Relaxed structures from a DFT study of an O vacancy in amorphous In-Ga-Zn oxide (In:Ga:Zn = 2:1:3)

They can include metastable forms and reference structures, such as a clean host or a free molecule. Learned potentials proposed many of the starting structures, and made any amorphous part.

A periodic cell (Ga12In24O89Zn36, charge +2), relaxed in r2SCAN:
161
Lattice="12.6329 0 0 0 12.6329 0 0 0 12.6329" pbc="T T T"
Zn 8.623 9.375 0.013
In 2.005 8.541 0.262
O 3.519 2.167 0.403
Zn 4.292 5.745 0.485
O 1.931 10.816 0.47
O 8.555 11.269 0.464
Zn 1.507 1.932 0.569
Ga 0.85 5.129 0.57
O 12.132 11.771 0.624
Zn 10.975 0.67 0.842
O 2.383 6.209 0.769
Zn 11.25 7.25 0.778
O 12.181 2.156 0.9
Zn 11.542 9.978 0.894
O 5.656 7.112 0.951
O 5.833 10.267 1.107
O 0.136 8.509 1.337
Zn 3.795 10.82 1.299
O 6.46 0.847 1.358
O 9.431 3.893 1.649
O 5.18 4.233 1.561
In 8.058 2.166 1.783
In 7.743 6.616 1.785
O 8.18 8.672 2.003
O 3.075 9.025 2.022
Zn 1 11.799 1.976
Zn 3.879 2.643 2.216
Ga 9.11 11.58 2.185
O 9.611 0.728 2.282
O 0.38 4.569 2.265
O 10.093 6.623 2.276
O 1.677 0.959 2.404
Zn 4.584 7.933 2.384
Ga 6.826 9.792 2.616
O 10.473 10.425 2.719
Zn 2.121 5.626 2.913
Zn 0.487 2.493 2.971
Zn 10.007 8.456 3.027
Zn 1.338 8.866 3.047
In 10.906 4.656 3.102
O 4.059 11.621 3.091
Zn 5.872 0.073 3.174
Ga 5.143 4.975 3.307
O 7.618 11.338 3.284
O 3.172 4.032 3.389
O 6.949 5.664 3.389
O 4.033 6.434 3.384
O 4.705 1.613 3.573
O 0.887 10.684 3.552
O 5.568 9.035 3.706
O 7.646 2.361 3.784
O 11.427 2.644 3.77
O 1.279 7.1 3.768
In 2.967 0.616 4.184
In 9.646 1.893 4.387
O 11.352 8.485 4.541
In 11.757 10.696 4.566
O 1.655 2.328 4.721
In 3.971 10.24 4.673
O 9.508 4.072 4.829
In 7.512 4.275 4.949
O 11.752 5.448 4.91
Ga 12.541 7.06 4.936
O 5.427 4.147 4.959
Zn 3.453 7.026 5.137
Ga 3.065 3.607 5.211
O 8.09 9.139 5.186
Zn 5.818 1.916 5.295
O 2.658 8.787 5.337
O 6.165 12.484 5.252
Zn 6.407 8.348 5.406
In 8.001 11.261 5.524
O 9.263 0.415 5.748
O 3.182 11.903 5.836
Zn 9.826 8.646 5.886
O 12.442 12.434 5.892
O 3.127 5.306 6.032
O 10.233 10.567 6.01
O 3.952 2.199 6.063
O 5.186 7.174 6.247
In 0.518 1.837 6.336
O 5.23 9.88 6.387
In 10.531 4.79 6.471
O 7.269 2.473 6.577
Zn 5.23 5.274 6.622
O 0.538 7.271 6.691
O 7.363 5.417 6.847
O 10.018 6.945 6.835
Zn 10.762 12.23 6.891
O 11.622 3.012 6.983
Ga 1.823 8.608 6.976
Zn 1.535 11.745 6.954
In 5.207 11.839 7.061
Zn 8.188 0.901 7.426
O 1.79 3.581 7.524
O 1.002 10.07 7.632
O 7.369 11.671 7.634
Zn 8.278 6.941 7.732
Zn 2.369 5.538 7.785
O 1.616 0.833 7.866
Zn 11.61 7.314 7.869
In 3.509 2.29 8.046
In 5.042 8.394 8.014
In 7.371 3.776 8.216
O 9.525 3.992 8.239
O 2.992 7.773 8.155
O 4.915 4.128 8.288
O 10.089 0.452 8.479
O 4.936 0.666 8.501
Zn 10.561 2.311 8.493
Zn 0.205 3.914 8.485
O 7.139 8.305 8.481
O 11.863 5.506 8.933
O 5.072 10.209 9.235
O 7.734 1.93 9.308
O 11.928 8.295 9.448
In 7.343 10.254 9.375
Zn 0.65 9.818 9.553
Ga 6.324 0.781 9.698
Zn 1.095 1.231 9.664
O 12.191 2.47 9.694
Zn 10.037 5.211 9.711
O 9.263 6.959 9.695
Ga 5.189 5.092 9.837
O 2.135 5.645 9.754
O 5.095 6.932 9.842
O 9.372 10.245 9.87
O 2.863 2.288 10.004
O 7.038 4.934 9.987
Zn 3.174 7.461 10.172
O 2.198 11.045 10.284
In 10.289 12.006 10.324
In 0.276 6.628 10.407
Zn 10.257 8.612 10.371
In 7.344 6.99 10.536
O 12.197 11.217 10.486
Ga 3.868 10.414 10.644
O 7.178 12.027 10.56
Zn 2.586 4.032 10.805
O 1.48 8.221 10.915
Zn 8.716 2.17 10.954
O 5.504 1.506 11.158
O 9.967 3.911 11.201
In 3.525 0.812 11.382
O 7.215 8.91 11.37
O 4.435 4.572 11.457
O 1.375 0.737 11.58
O 10.192 1.067 11.584
O 3.882 8.829 11.65
In 11.76 2.875 11.666
Ga 0.898 11.576 11.726
O 4.451 11.664 11.965
O 1.141 3.716 12.051
O 12.124 5.958 12.243
O 10.424 8.754 12.393
In 5.522 3.014 12.513
O 7.663 3.012 12.458
O 8.177 6.119 12.454
Zn 5.616 8.709 12.452
Ga 8.903 4.472 12.617
In 6.56 11.967 12.561

A periodic cell (Ga12In24O89Zn36, charge +2), relaxed in HSE06:
161
Lattice="12.6329 0 0 0 12.6329 0 0 0 12.6329" pbc="T T T"
Zn 8.611 9.376 0.014
In 2.004 8.557 0.247
O 3.527 2.179 0.411
Zn 4.292 5.739 0.497
O 1.93 10.82 0.476
O 8.527 11.259 0.478
Zn 1.492 1.931 0.574
Ga 0.853 5.124 0.568
O 12.132 11.768 0.612
Zn 11.263 7.246 0.744
Zn 10.966 0.666 0.818
O 2.384 6.191 0.781
O 12.16 2.155 0.871
Zn 11.53 9.98 0.879
O 5.64 7.117 0.969
O 5.828 10.262 1.108
O 0.138 8.516 1.302
Zn 3.792 10.805 1.308
O 6.47 0.83 1.37
O 5.191 4.222 1.57
O 9.404 3.888 1.659
In 8.05 2.155 1.793
In 7.716 6.613 1.762
O 8.157 8.652 2.012
O 3.063 9.011 2.002
Zn 0.985 11.802 1.972
Zn 3.895 2.652 2.225
O 10.089 6.609 2.229
Ga 9.094 11.581 2.186
O 9.598 0.723 2.264
O 0.367 4.569 2.256
O 1.657 0.966 2.41
Zn 4.569 7.934 2.407
Ga 6.816 9.789 2.615
O 10.458 10.426 2.698
Zn 2.118 5.634 2.916
Zn 0.478 2.502 3.002
Zn 9.992 8.439 2.99
Zn 1.324 8.862 3.013
In 10.896 4.661 3.081
O 4.045 11.608 3.105
Zn 5.859 0.067 3.185
Ga 5.143 4.979 3.31
O 7.616 11.322 3.292
O 3.171 4.031 3.394
O 6.954 5.661 3.373
O 4.036 6.431 3.403
O 0.854 10.673 3.541
O 4.687 1.6 3.586
O 11.39 2.661 3.731
O 5.554 9.054 3.711
O 7.657 2.376 3.787
O 1.259 7.109 3.756
In 2.953 0.607 4.165
In 9.641 1.905 4.387
O 11.309 8.482 4.502
In 11.736 10.677 4.537
O 1.661 2.308 4.737
In 3.954 10.244 4.693
O 9.502 4.066 4.856
In 7.52 4.292 4.929
O 11.716 5.478 4.879
Ga 12.521 7.082 4.916
O 5.452 4.152 4.954
Ga 3.061 3.602 5.211
Zn 3.454 7.011 5.166
O 8.076 9.162 5.226
Zn 5.814 1.931 5.303
O 6.187 12.497 5.258
Zn 6.383 8.383 5.412
O 2.674 8.779 5.352
In 8.009 11.267 5.522
O 9.262 0.42 5.73
O 3.183 11.922 5.819
Zn 9.82 8.645 5.873
O 12.46 12.448 5.883
O 3.097 5.29 6.017
O 10.247 10.574 5.983
O 3.969 2.23 6.084
O 5.194 7.186 6.272
In 0.551 1.827 6.367
O 5.21 9.902 6.399
In 10.556 4.8 6.455
O 7.265 2.475 6.608
Zn 5.256 5.281 6.609
O 0.473 7.367 6.651
O 10.012 6.946 6.846
O 7.359 5.398 6.853
Zn 1.536 11.731 6.936
Zn 10.775 12.239 6.855
O 11.649 3.022 6.958
Ga 1.833 8.589 6.988
In 5.235 11.853 7.047
Zn 8.191 0.886 7.425
O 1.782 3.507 7.524
O 1.041 10.065 7.649
O 7.38 11.663 7.63
Zn 8.275 6.941 7.74
O 1.628 0.805 7.884
Zn 2.632 5.322 7.89
Zn 11.613 7.329 7.875
In 3.479 2.224 8.046
In 5.05 8.419 8.023
In 7.485 3.772 8.207
O 9.585 4.004 8.236
O 3.027 7.817 8.18
O 4.601 4.313 8.291
O 10.114 0.455 8.456
O 4.963 0.67 8.48
Zn 10.613 2.305 8.475
Zn 0.214 3.94 8.468
O 7.138 8.319 8.479
O 11.886 5.521 8.94
O 7.744 1.921 9.314
O 5.089 10.213 9.257
In 7.341 10.258 9.386
O 11.926 8.287 9.473
Zn 0.66 9.822 9.552
Ga 6.321 0.788 9.709
Zn 1.105 1.232 9.681
O 12.212 2.485 9.694
Zn 10.075 5.219 9.727
O 9.239 6.942 9.707
Ga 5.164 5.114 9.835
O 2.161 5.629 9.79
O 7 4.909 9.908
O 5.132 6.952 9.897
O 9.364 10.261 9.882
O 2.88 2.268 10.011
Zn 3.188 7.478 10.169
O 2.207 11.047 10.304
In 10.32 12.005 10.282
In 0.312 6.628 10.394
Zn 10.247 8.613 10.368
In 7.327 6.976 10.53
O 12.214 11.232 10.479
O 7.146 12.025 10.572
Ga 3.878 10.43 10.652
Zn 2.607 4.008 10.839
O 1.49 8.218 10.917
Zn 8.713 2.147 10.971
O 5.495 1.53 11.151
O 9.971 3.911 11.218
In 3.532 0.824 11.416
O 7.217 8.885 11.374
O 10.198 1.044 11.549
O 4.459 4.572 11.469
O 1.395 0.733 11.593
In 11.763 2.876 11.654
O 3.879 8.85 11.655
Ga 0.91 11.58 11.727
O 4.456 11.682 11.97
O 1.139 3.707 12.059
O 12.153 5.961 12.219
O 8.112 6.068 12.445
Zn 5.613 8.7 12.449
O 10.407 8.753 12.391
In 5.524 3.025 12.51
O 7.659 2.989 12.468
Ga 8.893 4.45 12.626
In 6.554 11.96 12.574

A periodic cell (Ga12In24O89Zn36, charge +2), relaxed in r2SCAN:
161
Lattice="12.6329 0 0 0 12.6329 0 0 0 12.6329" pbc="T T T"
Ga 8.995 4.483 0.13
Zn 8.584 9.377 0.096
In 6.553 11.991 0.099
Zn 11.564 9.949 0.267
O 3.544 2.112 0.444
Zn 10.997 7.083 0.412
In 1.863 8.451 0.358
Zn 4.28 5.705 0.499
Zn 1.569 1.816 0.568
Ga 0.788 5.111 0.562
O 1.654 10.827 0.594
O 8.595 11.263 0.591
O 2.334 6.186 0.823
Zn 10.879 0.716 0.9
O 12.217 2.046 0.902
O 5.583 7.121 0.944
O 12.533 8.438 1.139
O 5.683 10.276 1.059
O 6.332 1.066 1.276
Zn 3.63 10.868 1.305
O 11.323 11.505 1.449
O 5.142 4.226 1.622
O 9.523 3.811 1.762
In 7.625 6.722 1.786
In 8.004 2.235 1.872
O 8.041 8.718 1.925
O 2.994 9.031 2.048
Zn 0.628 11.705 2.105
O 10.492 6.424 2.186
Ga 9.391 11.603 2.238
O 9.507 0.864 2.345
Zn 3.841 2.721 2.266
O 0.372 4.465 2.269
O 1.558 0.824 2.385
Zn 4.571 8.012 2.384
Ga 6.757 9.866 2.541
Zn 0.424 2.437 2.854
Zn 2.223 5.658 2.865
Zn 11.832 7.69 2.856
Zn 5.802 0.129 3.144
O 7.375 11.517 3.058
O 4.02 11.643 3.087
In 10.989 4.621 3.22
O 7.017 5.604 3.348
Ga 5.166 4.972 3.377
O 4.091 6.481 3.396
O 3.186 4.075 3.526
Zn 1.637 8.956 3.507
O 4.676 1.626 3.6
O 1.067 7.085 3.58
O 5.562 9.099 3.743
O 0.914 10.705 3.727
O 7.643 2.382 3.912
O 9.881 11.18 3.941
In 2.893 0.613 4.123
O 11.571 2.273 4.081
In 9.624 1.77 4.446
O 11.369 8.598 4.401
O 1.617 2.274 4.7
In 4.052 10.356 4.744
In 11.741 10.626 4.76
O 9.669 4.056 4.909
In 7.656 4.328 4.981
O 12.025 5.242 5.044
O 5.545 4.296 5.062
In 8.07 11.437 5.116
Zn 3.731 7.045 5.199
Zn 5.768 2.061 5.302
Ga 0.735 6.405 5.283
O 2.744 8.772 5.275
Ga 2.746 3.676 5.372
Zn 9.745 8.565 5.376
O 8.042 9.373 5.385
O 6.207 12.523 5.357
Zn 6.397 8.547 5.52
O 2.462 5.629 5.737
In 0.077 1.689 5.92
O 3.193 11.989 5.855
O 9.296 0.353 5.993
O 12.346 12.281 6.031
O 3.966 2.416 6.063
O 5.292 7.205 6.331
O 5.159 9.918 6.53
In 10.671 4.932 6.636
O 10.761 10.026 6.627
O 7.213 2.55 6.651
Zn 5.546 5.328 6.737
O 10.054 7.034 6.704
O 0.545 7.5 6.722
O 7.536 5.441 6.915
O 11.662 3.004 7.03
Ga 1.956 8.652 6.995
Zn 1.516 11.831 6.991
In 5.192 11.916 7.134
Zn 10.71 11.848 7.197
Zn 8.107 0.946 7.424
O 1.959 3.75 7.352
Zn 11.5 8.337 7.367
Zn 8.434 7.075 7.736
O 1.222 10.114 7.736
O 1.484 0.971 7.769
Zn 2.713 5.539 7.878
In 3.351 2.186 7.967
O 3.074 7.717 8.163
In 5.1 8.388 8.162
O 7.092 12.038 8.162
Zn 0.334 3.835 8.331
In 7.544 3.787 8.304
O 9.613 3.928 8.309
O 4.548 4.604 8.251
Zn 10.636 2.228 8.517
O 7.188 8.322 8.562
O 10.353 0.347 8.675
O 4.715 0.632 8.654
O 11.892 5.387 8.766
O 7.809 1.903 9.348
O 11.904 8.361 9.277
O 5.085 10.167 9.386
Ga 6.391 0.653 9.635
Zn 1.05 1.304 9.605
Zn 0.707 9.675 9.616
In 7.309 10.275 9.554
O 12.229 2.565 9.73
Zn 10.18 5.162 9.738
O 9.283 6.872 9.674
O 2.162 5.691 9.827
O 9.376 10.282 9.822
O 2.779 2.396 9.947
Ga 5.129 5.167 9.901
O 6.963 4.933 9.974
O 5.111 7.019 10.032
In 0.225 6.622 10.131
Zn 10.207 8.582 10.184
O 2.166 10.943 10.237
Zn 3.134 7.473 10.273
In 10.248 11.98 10.515
In 7.399 6.965 10.571
Ga 3.865 10.432 10.73
O 7.176 12.024 10.794
Zn 2.557 4.085 10.861
O 1.373 8.182 10.948
O 5.553 1.635 11.01
Zn 8.702 2.211 11.029
O 12.065 10.957 11.143
In 3.608 0.952 11.238
O 9.989 3.927 11.289
O 7.199 8.888 11.405
O 1.405 0.71 11.493
O 4.433 4.542 11.511
Ga 1.118 11.546 11.638
O 10.195 1.09 11.67
In 11.799 2.908 11.701
O 3.749 8.865 11.753
O 12.151 5.855 12.046
O 4.294 11.754 12.005
O 1.191 3.643 12.153
O 10.27 8.639 12.169
Zn 5.554 8.696 12.402
O 7.695 3.097 12.537
O 8.287 6.145 12.536
In 5.56 2.931 12.588

A periodic cell (Ga12In24O89Zn36, charge +2), relaxed in HSE06:
161
Lattice="12.6329 0 0 0 12.6329 0 0 0 12.6329" pbc="T T T"
Ga 8.989 4.479 0.144
Zn 8.58 9.358 0.113
In 6.554 11.99 0.113
In 1.861 8.452 0.349
Zn 11.573 9.955 0.268
O 3.548 2.122 0.444
Zn 11.042 7.098 0.416
Zn 4.255 5.685 0.494
Zn 1.564 1.812 0.553
Ga 0.787 5.1 0.565
O 1.648 10.834 0.593
O 8.562 11.239 0.629
O 2.324 6.174 0.833
Zn 10.865 0.719 0.873
O 12.212 2.041 0.873
O 5.524 7.129 0.939
O 12.551 8.452 1.143
O 5.673 10.285 1.055
O 6.34 1.063 1.277
Zn 3.623 10.862 1.308
O 11.31 11.514 1.444
O 5.137 4.22 1.62
O 9.516 3.807 1.769
In 7.513 6.715 1.75
In 8.004 2.234 1.873
O 7.991 8.684 1.924
O 2.974 9.026 2.034
Zn 0.625 11.705 2.106
O 10.576 6.391 2.171
Ga 9.406 11.61 2.234
O 9.501 0.868 2.335
Zn 3.856 2.715 2.273
O 0.378 4.441 2.267
O 1.554 0.836 2.386
Zn 4.542 8.014 2.404
Ga 6.746 9.871 2.533
Zn 0.41 2.427 2.853
Zn 2.222 5.651 2.873
Zn 11.852 7.676 2.87
O 7.354 11.509 3.078
O 4.006 11.636 3.099
Zn 5.794 0.125 3.156
In 10.996 4.619 3.219
O 7.003 5.593 3.327
Ga 5.153 4.964 3.382
O 4.091 6.476 3.411
O 3.194 4.07 3.54
Zn 1.637 8.958 3.509
O 4.662 1.611 3.616
O 1.077 7.08 3.604
O 5.547 9.115 3.739
O 0.89 10.698 3.723
O 7.663 2.392 3.904
O 9.88 11.194 3.936
In 2.883 0.606 4.117
O 11.562 2.273 4.087
In 9.622 1.771 4.435
O 11.347 8.614 4.382
O 1.623 2.258 4.719
In 4.047 10.365 4.757
In 11.729 10.621 4.752
O 9.669 4.068 4.898
In 7.662 4.335 4.959
O 5.565 4.297 5.057
O 12.02 5.247 5.05
In 8.078 11.433 5.103
Zn 3.73 7.043 5.215
Zn 5.753 2.082 5.313
Ga 0.739 6.395 5.298
O 2.753 8.781 5.275
Ga 2.745 3.669 5.384
Zn 9.746 8.565 5.392
O 8.043 9.388 5.402
O 6.239 12.537 5.394
Zn 6.387 8.574 5.51
O 2.461 5.619 5.748
O 3.189 11.998 5.842
In 0.07 1.692 5.913
O 9.285 0.361 5.979
O 12.346 12.293 6
O 3.972 2.441 6.088
O 5.301 7.22 6.335
O 5.148 9.931 6.533
O 7.21 2.574 6.649
In 10.66 4.929 6.622
O 10.778 10.025 6.621
Zn 5.574 5.341 6.73
O 10.062 7.029 6.716
O 0.561 7.507 6.718
O 7.559 5.432 6.903
O 11.666 3.008 7.019
Ga 1.969 8.656 6.995
Zn 1.506 11.828 6.97
In 5.214 11.911 7.14
Zn 10.718 11.859 7.167
Zn 8.037 0.94 7.367
O 1.96 3.734 7.358
Zn 11.515 8.333 7.375
O 1.227 10.112 7.729
O 1.471 0.958 7.775
Zn 8.441 7.065 7.751
Zn 2.733 5.515 7.887
In 3.318 2.138 7.956
O 4.562 4.65 8.245
O 3.095 7.745 8.166
In 5.115 8.394 8.165
O 7.094 12.036 8.181
Zn 0.327 3.841 8.325
In 7.568 3.786 8.298
O 9.627 3.932 8.304
Zn 10.655 2.227 8.513
O 4.727 0.63 8.632
O 7.192 8.334 8.566
O 10.434 0.338 8.67
O 11.903 5.392 8.788
O 7.807 1.904 9.344
O 11.907 8.354 9.291
O 5.094 10.157 9.395
Ga 6.389 0.656 9.639
Zn 1.047 1.306 9.614
Zn 0.718 9.665 9.609
In 7.309 10.277 9.576
O 12.234 2.571 9.739
Zn 10.185 5.165 9.74
O 9.278 6.875 9.69
O 2.168 5.693 9.824
O 2.79 2.38 9.939
O 6.972 4.944 9.943
Ga 5.142 5.178 9.896
O 9.365 10.297 9.861
O 5.128 7.025 10.045
In 0.24 6.62 10.136
Zn 10.209 8.591 10.199
O 2.167 10.932 10.233
Zn 3.142 7.479 10.261
In 10.296 11.981 10.482
In 7.399 6.966 10.566
Ga 3.868 10.443 10.724
Zn 2.563 4.075 10.849
O 7.125 12.015 10.807
O 5.547 1.65 11.004
Zn 8.694 2.208 11.034
O 1.38 8.171 10.952
O 12.077 10.969 11.149
In 3.616 0.966 11.253
O 9.993 3.932 11.31
O 7.199 8.869 11.414
O 1.426 0.7 11.49
O 4.445 4.54 11.498
O 10.181 1.071 11.646
Ga 1.136 11.542 11.632
In 11.798 2.92 11.696
O 3.74 8.88 11.745
O 12.174 5.86 12.042
O 4.279 11.765 11.996
O 1.187 3.644 12.143
O 10.275 8.641 12.186
Zn 5.542 8.702 12.393
O 7.691 3.091 12.547
O 8.234 6.117 12.548
In 5.561 2.935 12.583

A periodic cell (Ga12In24O89Zn36, charge +2), relaxed in r2SCAN:
161
Lattice="12.6329 0 0 0 12.6329 0 0 0 12.6329" pbc="T T T"
Zn 8.593 9.409 0.017
Ga 9.005 4.4 0.126
O 8.59 6.165 0.073
O 3.524 2.203 0.364
Zn 4.177 5.74 0.415
In 1.854 8.622 0.395
O 1.937 10.856 0.433
Zn 1.515 1.959 0.521
Zn 10.527 6.986 0.499
O 8.472 11.286 0.548
O 12.11 11.706 0.52
Ga 0.72 5.135 0.561
O 2.284 6.209 0.782
Zn 10.938 0.583 0.872
O 12.152 2.081 0.941
O 5.563 7.099 0.852
Zn 11.431 9.924 1.054
O 5.744 10.274 1.058
Zn 3.767 10.844 1.279
O 6.41 0.778 1.455
O 5.205 4.281 1.48
O 9.518 3.692 1.74
O 0.157 8.672 1.673
In 7.963 2.138 1.782
In 7.53 6.667 1.773
O 8.016 8.649 1.826
Zn 0.936 11.744 1.93
O 3.04 9.057 2.086
Zn 3.952 2.54 2.17
O 9.534 0.761 2.305
O 1.677 0.921 2.314
O 0.379 4.449 2.265
Zn 4.553 7.962 2.309
Ga 9.078 11.579 2.264
O 10.489 6.422 2.366
Ga 6.783 9.798 2.524
O 10.608 10.723 2.705
Zn 0.456 2.432 2.848
Zn 2.193 5.644 2.775
Zn 11.825 7.582 3.063
O 4.082 11.61 3.085
O 3.234 4.021 3.24
In 10.98 4.53 3.176
Ga 5.098 4.954 3.25
Zn 5.85 0.064 3.267
O 4.042 6.468 3.35
O 6.914 5.608 3.368
Zn 1.472 8.961 3.373
O 7.63 11.204 3.397
O 4.628 1.595 3.655
O 1.1 6.985 3.667
O 5.556 9.026 3.678
O 1.058 10.885 3.659
O 7.559 2.352 3.794
In 2.857 0.521 4.103
O 11.565 2.351 4.065
In 9.573 1.82 4.332
In 11.763 10.754 4.496
O 1.673 2.305 4.657
O 11.693 8.652 4.656
In 3.952 10.259 4.671
O 9.534 4.009 4.803
In 7.489 4.218 4.913
O 5.319 4.263 4.979
O 11.891 5.241 5.027
Ga 3.055 3.601 5.053
Zn 3.551 6.958 5.141
O 2.624 8.714 5.245
Ga 0.764 6.166 5.277
Zn 6.271 8.328 5.348
O 6.147 12.46 5.298
Zn 5.742 1.887 5.379
Zn 9.999 8.581 5.517
O 2.461 5.338 5.622
O 8.053 8.836 5.645
In 7.997 11.148 5.606
O 9.173 0.436 5.773
O 3.182 11.918 5.847
In 0.137 1.814 5.923
O 10.091 10.574 5.896
O 12.331 12.381 5.891
O 3.934 2.365 6.106
O 5.095 7.116 6.325
O 5.172 9.841 6.387
In 10.46 4.806 6.505
O 7.221 2.556 6.576
Zn 5.386 5.257 6.673
O 7.441 5.454 6.742
O 10.047 6.921 6.753
O 0.739 7.108 6.89
Ga 1.804 8.678 6.931
Zn 1.49 11.915 6.944
Zn 10.637 12.157 6.883
O 11.702 3.123 7.059
Zn 8.156 7.287 7.136
In 5.159 11.824 7.103
Zn 8.135 0.949 7.41
O 1.058 10.167 7.567
O 1.472 1.09 7.685
O 7.328 11.676 7.655
Zn 11.582 7.299 7.826
In 3.421 2.405 8.04
O 2.046 4.058 8.02
Zn 2.229 5.944 7.992
In 5.02 8.42 8.072
In 7.397 3.855 8.245
O 2.953 7.864 8.19
O 9.525 4.002 8.295
O 5.05 4.198 8.293
O 10.039 0.484 8.447
O 4.907 0.725 8.483
Zn 10.587 2.32 8.488
Zn 0.242 3.917 8.508
O 7.167 8.314 8.465
O 11.897 5.552 8.976
O 5.06 10.262 9.218
O 7.7 1.984 9.313
O 11.96 8.403 9.32
In 7.35 10.308 9.386
Zn 0.658 9.916 9.494
Zn 1.054 1.2 9.576
Ga 6.293 0.822 9.688
O 12.169 2.462 9.7
Ga 5.198 5.21 9.833
Zn 10.092 5.226 9.765
O 5.074 7.038 9.821
O 9.378 10.306 9.879
O 2.84 2.295 10.006
O 7.055 5.05 10.027
O 9.469 7.004 9.972
O 2.093 5.922 10.069
O 2.209 11.156 10.225
In 7.45 7.113 10.285
Zn 3.11 7.587 10.333
O 12.237 11.397 10.323
In 10.289 12.073 10.296
Zn 10.341 8.721 10.365
In 0.177 6.788 10.482
Ga 3.841 10.47 10.634
O 7.16 12.072 10.56
Zn 2.454 4.094 10.674
Zn 8.695 2.22 10.96
O 1.309 8.447 11.054
O 5.521 1.5 11.198
O 9.973 3.885 11.257
O 7.213 8.934 11.308
In 3.496 0.836 11.351
O 4.369 4.621 11.379
O 1.334 0.778 11.545
O 10.146 1.072 11.614
In 11.747 2.782 11.679
O 3.833 8.892 11.653
Ga 0.857 11.614 11.696
O 4.434 11.708 11.937
O 1.075 3.727 12.045
O 12.023 6.024 12.273
In 5.484 3.117 12.406
Zn 5.61 8.718 12.36
O 10.413 8.788 12.407
O 7.637 3.069 12.494
In 6.517 12.005 12.559

A periodic cell (Ga12In24O89Zn36, charge +2), relaxed in HSE06:
161
Lattice="12.6329 0 0 0 12.6329 0 0 0 12.6329" pbc="T T T"
Zn 8.58 9.393 0.026
O 8.604 6.136 0.116
Ga 9.017 4.38 0.151
O 3.533 2.205 0.374
Zn 4.159 5.723 0.406
In 1.838 8.643 0.402
O 1.945 10.86 0.437
Zn 1.514 1.96 0.502
Zn 10.525 6.973 0.511
O 12.117 11.693 0.507
Ga 0.72 5.117 0.555
O 8.449 11.266 0.565
Zn 10.934 0.57 0.838
O 2.277 6.179 0.798
O 12.151 2.067 0.907
O 5.535 7.094 0.854
Zn 11.425 9.919 1.055
O 5.737 10.268 1.056
Zn 3.768 10.827 1.288
O 6.427 0.756 1.461
O 5.183 4.267 1.486
In 7.485 6.665 1.746
O 0.16 8.676 1.682
In 7.967 2.121 1.78
O 9.536 3.662 1.751
O 7.983 8.63 1.828
Zn 0.933 11.748 1.924
O 3.029 9.04 2.075
Zn 3.952 2.557 2.182
O 9.532 0.751 2.292
O 1.669 0.929 2.316
O 0.371 4.426 2.254
Zn 4.539 7.952 2.329
Ga 9.068 11.575 2.268
O 10.528 6.407 2.376
Ga 6.772 9.796 2.523
O 10.606 10.735 2.7
Zn 0.428 2.415 2.838
Zn 2.191 5.644 2.776
Zn 11.842 7.576 3.074
O 4.07 11.6 3.096
In 10.986 4.531 3.179
Zn 5.837 0.07 3.276
O 3.233 4.026 3.265
Ga 5.103 4.949 3.257
O 6.921 5.591 3.335
O 4.049 6.457 3.374
Zn 1.47 8.966 3.375
O 7.635 11.181 3.405
O 4.608 1.589 3.665
O 1.113 6.979 3.693
O 5.542 9.038 3.678
O 1.04 10.887 3.655
O 7.581 2.366 3.779
In 2.846 0.513 4.087
O 11.557 2.342 4.073
In 9.571 1.821 4.315
In 11.754 10.751 4.482
O 1.666 2.281 4.673
O 11.693 8.663 4.654
In 3.946 10.267 4.685
O 9.546 4.008 4.803
In 7.512 4.228 4.892
O 5.37 4.25 4.968
O 11.889 5.242 5.033
Ga 3.012 3.594 5.057
Zn 3.542 6.948 5.16
Ga 0.758 6.166 5.295
O 2.631 8.72 5.251
O 6.16 12.473 5.298
Zn 5.728 1.925 5.381
Zn 6.255 8.351 5.35
Zn 10.001 8.581 5.52
O 8.048 8.833 5.644
In 8.006 11.148 5.598
O 9.172 0.439 5.748
O 2.441 5.322 5.656
O 3.182 11.932 5.83
In 0.125 1.804 5.921
O 10.084 10.578 5.872
O 12.326 12.384 5.876
O 3.929 2.418 6.125
O 5.097 7.12 6.335
O 5.154 9.856 6.394
In 10.456 4.809 6.498
O 7.232 2.564 6.572
Zn 5.413 5.253 6.658
O 7.463 5.451 6.726
O 10.063 6.92 6.762
O 0.747 7.112 6.901
Ga 1.809 8.684 6.932
Zn 1.491 11.919 6.927
Zn 10.631 12.16 6.857
O 11.722 3.136 7.05
Zn 8.161 7.29 7.116
In 5.184 11.835 7.086
Zn 8.128 0.949 7.385
O 1.061 10.17 7.558
O 7.339 11.665 7.639
O 1.469 1.097 7.677
Zn 11.589 7.289 7.858
In 3.414 2.397 8.045
Zn 2.214 5.967 8.027
O 2.07 4.073 8.15
In 5.022 8.428 8.074
In 7.409 3.856 8.232
O 2.96 7.886 8.19
O 9.536 4.008 8.285
O 5.08 4.207 8.289
O 10.046 0.491 8.425
O 7.168 8.335 8.448
O 4.93 0.725 8.457
Zn 10.602 2.325 8.476
Zn 0.231 3.919 8.512
O 11.906 5.56 9.008
O 5.069 10.254 9.223
O 7.696 1.989 9.313
O 11.958 8.405 9.347
In 7.349 10.322 9.385
Zn 0.65 9.929 9.484
Zn 1.064 1.187 9.579
Ga 6.286 0.835 9.692
O 12.172 2.447 9.701
Ga 5.219 5.213 9.824
Zn 10.087 5.229 9.772
O 5.085 7.038 9.805
O 9.368 10.328 9.891
O 2.86 2.26 10.003
O 7.074 5.072 10
O 9.458 7.008 9.979
O 2.086 5.958 10.097
In 7.444 7.132 10.237
O 2.206 11.134 10.23
Zn 3.11 7.607 10.336
O 12.252 11.432 10.306
In 10.309 12.083 10.258
Zn 10.325 8.729 10.374
In 0.178 6.802 10.509
Zn 2.443 4.091 10.615
Ga 3.848 10.48 10.632
O 7.125 12.07 10.563
Zn 8.682 2.223 10.968
O 1.3 8.454 11.084
O 5.522 1.525 11.196
O 9.974 3.877 11.273
O 7.211 8.914 11.304
In 3.513 0.848 11.378
O 4.384 4.62 11.361
O 1.365 0.763 11.547
O 10.137 1.058 11.586
O 3.837 8.904 11.643
In 11.743 2.78 11.665
Ga 0.87 11.611 11.691
O 4.441 11.721 11.925
O 1.066 3.726 12.017
O 12.031 6.024 12.279
In 5.479 3.13 12.403
Zn 5.606 8.708 12.354
O 10.401 8.78 12.42
O 7.631 3.07 12.516
In 6.516 11.992 12.565
